Relaxed point defects in Ti7C6W2Sb2 (C2/m)

Each is one defect in a periodic cell, named by the atoms that it adds and removes. Nearby atoms may have rearranged, and its site needn't be the most stable one. Unless it was free, the lattice is the bulk crystal's, which may come from another functional.

One interstitial He atom (C18HeSb6Ti21W6), relaxed in PBEsol with the lattice free:
52
Lattice="1.7645 0.0026 -9.2514 -6.1449 4.6021 -9.1846 12.2926 -0.0004 18.3672" pbc="T T T"
Sb -2.297 3.123 -13.812
Ti -0.032 3.112 -11.638
C 0.837 1.564 -10.501
C -1.76 3.103 -10.444
Ti 1.739 0.047 -9.235
Ti -0.882 1.574 -9.2
Ti -3.518 3.1 -9.16
Ti 1.734 3.103 -9.24
C 0.005 3.108 -7.941
W 0.891 1.567 -6.879
Ti -1.757 3.105 -6.796
Sb -0.971 1.524 -4.612
Sb 2.447 1.459 -4.602
He 5.04 1.692 -3.974
Ti 6.17 1.564 -2.445
Ti 3.46 0.016 -2.319
W 0.81 1.549 -2.33
Ti 3.449 3.101 -2.343
C 7.006 0.028 -1.318
C 4.379 1.561 -1.333
C 1.714 3.09 -1.267
C 7.016 3.099 -1.317
C 1.717 0.032 -1.245
Ti 7.901 1.544 -0.054
Ti 5.28 0.027 -0.029
Ti 2.611 1.568 0.025
Ti 5.271 3.091 -0.042
C 6.165 1.566 1.241
C 3.504 0.039 1.302
C 0.857 1.577 1.259
C 3.495 3.089 1.312
W 7.076 0.025 2.317
Ti 4.432 1.567 2.344
W 7.086 3.099 2.266
Ti 1.728 0.051 2.365
Ti 1.713 3.082 2.401
Sb 5.416 0.031 4.549
Sb 5.538 3.101 4.54
Sb 8.986 0.074 4.591
W 6.991 0.043 6.847
Ti 12.273 0.019 6.763
Ti 9.629 1.571 6.862
W 6.976 3.094 6.888
C 10.527 0.025 7.882
C 7.879 1.564 7.934
Ti 8.764 0.018 9.21
C 7.028 0.007 10.447
C 12.292 0.016 10.425
C 9.651 1.558 10.485
C 7.039 3.105 10.461
Ti 10.554 0.009 11.539
Ti 7.881 1.555 11.539
